Relaxed structures: Fm-3m Al(111) on P-3m1 MgI2(01-11)

14 cells of Al(111) on 3 of MgI2(01-11), with [2-1-1] along [10-1-1]; the film is strained by +2.9% and −2.0% in the plane and −0.1% along its normal. The learned potential PET-MAD placed the film on the substrate, for up to three pairs of terminations. DFT then relaxed up to 6 Å on each side of the interface, with the rest of the substrate held and the rest of the film rigid, and the same atoms of each slab alone.

The interface (Al84I36Mg18), relaxed in r2SCAN+rVV10:
138
Lattice="6.233 7.7549 0 -6.233 7.7549 0 0 0 44.8" pbc="T T F"
I -4.16 10.251 6.815
I -0.004 10.251 6.815
I 4.151 10.251 6.815
Mg -0.005 0.804 7.626
Mg -2.083 8.559 7.626
Mg 2.072 8.559 7.626
I -4.156 6.412 7.71
I -0.001 6.412 7.71
I 4.154 6.412 7.71
I 0.002 0.995 10.447
I -2.075 8.75 10.447
I 2.08 8.75 10.447
Mg -4.155 6.682 10.608
Mg 0 6.682 10.608
Mg 4.155 6.682 10.608
I -2.076 4.665 10.89
I 2.079 4.665 10.89
I 0.002 12.421 10.89
I -4.155 7.042 13.509
I 0 7.042 13.509
I 4.155 7.042 13.509
Mg -2.078 5.01 13.798
Mg 2.078 5.01 13.798
Mg 0 12.765 13.798
I 0 2.978 14.088
I -2.078 10.733 14.088
I 2.078 10.733 14.088
I -2.078 5.372 16.696
I 2.078 5.372 16.696
I 0 13.127 16.696
Mg 0 3.34 16.986
Mg -2.078 11.095 16.986
Mg 2.078 11.095 16.986
I -4.155 9.063 17.276
I 0 9.063 17.276
I 4.155 9.063 17.276
I -0.002 3.696 19.882
I -2.085 11.442 19.881
I 2.075 11.451 19.885
Mg -4.164 9.411 20.165
Mg -0.007 9.418 20.152
Mg 4.157 9.418 20.158
I -2.085 7.382 20.407
I 2.073 7.396 20.368
I -0.003 15.153 20.432
I -4.144 9.674 23.11
I -0.007 9.669 23.089
I 4.122 9.688 23.102
Mg 2.07 7.585 23.247
Mg -2.064 7.574 23.289
Mg -0.024 15.37 23.355
I -4.165 5.649 23.54
I 0.023 5.626 23.488
I 4.137 5.661 23.466
Al -4.272 5.93 26.631
Al 0.183 2.623 26.734
Al 0.624 5.381 26.69
Al 3.291 6.487 26.707
Al -1.608 7.058 26.715
Al 5.977 7.606 26.671
Al 1.101 8.157 26.685
Al -3.812 8.711 26.729
Al 3.748 9.258 26.724
Al -1.153 9.816 26.726
Al 2.848 3.718 26.751
Al -2.055 4.267 26.77
Al 1.525 10.919 26.753
Al -0.707 12.572 26.764
Al -0.854 1.342 29.044
Al -4.879 7.427 29.042
Al 2.688 7.986 29.041
Al -2.194 8.544 29.042
Al 1.802 2.445 29.073
Al -0.414 4.122 29.075
Al 2.246 5.224 29.073
Al -2.658 5.779 29.065
Al 4.923 6.331 29.065
Al 0.028 6.878 29.059
Al 0.471 9.652 29.064
Al 3.145 10.751 29.086
Al -1.749 11.317 29.087
Al 0.923 12.429 29.073
Al 0.744 1.172 31.38
Al -1.482 2.834 31.38
Al 1.189 3.942 31.38
Al 3.861 5.05 31.38
Al -1.037 5.604 31.38
Al 1.634 6.711 31.38
Al -3.263 7.265 31.38
Al 4.306 7.819 31.38
Al -0.592 8.373 31.38
Al 2.08 9.481 31.38
Al -2.818 10.035 31.38
Al -0.146 11.143 31.38
Al 2.525 12.251 31.38
Al 0.299 13.912 31.38
Al 0.15 2.649 33.675
Al 2.822 3.757 33.675
Al -2.076 4.311 33.675
Al 0.596 5.419 33.675
Al -4.302 5.973 33.675
Al 3.267 6.527 33.675
Al -1.631 7.081 33.675
Al 5.938 7.635 33.675
Al 1.041 8.188 33.675
Al -3.856 8.742 33.675
Al 3.712 9.296 33.675
Al -1.185 9.85 33.675
Al 1.486 10.958 33.675
Al -0.74 12.62 33.675
Al -0.886 1.39 35.964
Al 1.785 2.498 35.964
Al -0.441 4.16 35.964
Al 2.23 5.267 35.964
Al -2.667 5.821 35.964
Al 4.901 6.375 35.964
Al 0.004 6.929 35.964
Al -4.893 7.483 35.964
Al 2.675 8.037 35.964
Al -2.222 8.591 35.964
Al 0.449 9.699 35.964
Al 3.12 10.807 35.964
Al -1.777 11.36 35.964
Al 0.894 12.468 35.964
Al 0.747 1.226 38.277
Al -1.479 2.888 38.277
Al 1.192 3.996 38.277
Al 3.863 5.104 38.277
Al -1.034 5.658 38.277
Al 1.637 6.765 38.277
Al -3.26 7.319 38.277
Al 4.309 7.873 38.277
Al -0.589 8.427 38.277
Al 2.083 9.535 38.277
Al -2.815 10.089 38.277
Al -0.144 11.197 38.277
Al 2.528 12.305 38.277
Al 0.302 13.966 38.277

The strained slab of Fm-3m Al(111) alone (Al84), relaxed in r2SCAN+rVV10:
84
Lattice="6.233 7.7549 0 -6.233 7.7549 0 0 0 25.6" pbc="T T F"
Al 0.186 2.601 7.012
Al 2.857 3.709 7.012
Al -2.04 4.263 7.012
Al 0.631 5.371 7.012
Al -4.266 5.925 7.012
Al 3.302 6.479 7.012
Al -1.595 7.033 7.012
Al 5.974 7.587 7.012
Al 1.076 8.141 7.012
Al -3.821 8.695 7.012
Al 3.748 9.249 7.012
Al -1.15 9.803 7.012
Al 1.522 10.91 7.012
Al -0.705 12.572 7.012
Al -0.86 1.333 9.347
Al 1.812 2.441 9.347
Al -0.414 4.103 9.347
Al 2.257 5.211 9.347
Al -2.64 5.765 9.347
Al 4.928 6.319 9.347
Al 0.031 6.872 9.347
Al -4.867 7.426 9.347
Al 2.702 7.98 9.347
Al -2.195 8.534 9.347
Al 0.476 9.642 9.347
Al 3.147 10.75 9.347
Al -1.75 11.304 9.347
Al 0.921 12.412 9.347
Al 0.754 1.168 11.653
Al -1.472 2.83 11.653
Al 1.2 3.938 11.653
Al 3.871 5.046 11.653
Al -1.027 5.6 11.653
Al 1.645 6.708 11.653
Al -3.252 7.261 11.653
Al 4.316 7.815 11.653
Al -0.581 8.369 11.653
Al 2.09 9.477 11.653
Al -2.807 10.031 11.653
Al -0.136 11.139 11.653
Al 2.535 12.247 11.653
Al 0.309 13.909 11.653
Al 0.161 2.646 13.948
Al 2.832 3.753 13.948
Al -2.065 4.307 13.948
Al 0.606 5.415 13.948
Al -4.291 5.969 13.948
Al 3.277 6.523 13.948
Al -1.62 7.077 13.948
Al 5.949 7.631 13.948
Al 1.051 8.185 13.948
Al -3.846 8.739 13.948
Al 3.722 9.293 13.948
Al -1.175 9.847 13.948
Al 1.496 10.954 13.948
Al -0.73 12.616 13.948
Al -0.876 1.386 16.237
Al 1.795 2.494 16.237
Al -0.431 4.156 16.237
Al 2.24 5.264 16.237
Al -2.657 5.817 16.237
Al 4.912 6.371 16.237
Al 0.014 6.925 16.237
Al -4.883 7.479 16.237
Al 2.686 8.033 16.237
Al -2.212 8.587 16.237
Al 0.46 9.695 16.237
Al 3.131 10.803 16.237
Al -1.767 11.357 16.237
Al 0.905 12.465 16.237
Al 0.757 1.222 18.55
Al -1.469 2.884 18.55
Al 1.202 3.992 18.55
Al 3.874 5.1 18.55
Al -1.024 5.654 18.55
Al 1.648 6.762 18.55
Al -3.25 7.316 18.55
Al 4.319 7.869 18.55
Al -0.578 8.424 18.55
Al 2.093 9.531 18.55
Al -2.804 10.085 18.55
Al -0.133 11.193 18.55
Al 2.538 12.301 18.55
Al 0.312 13.963 18.55
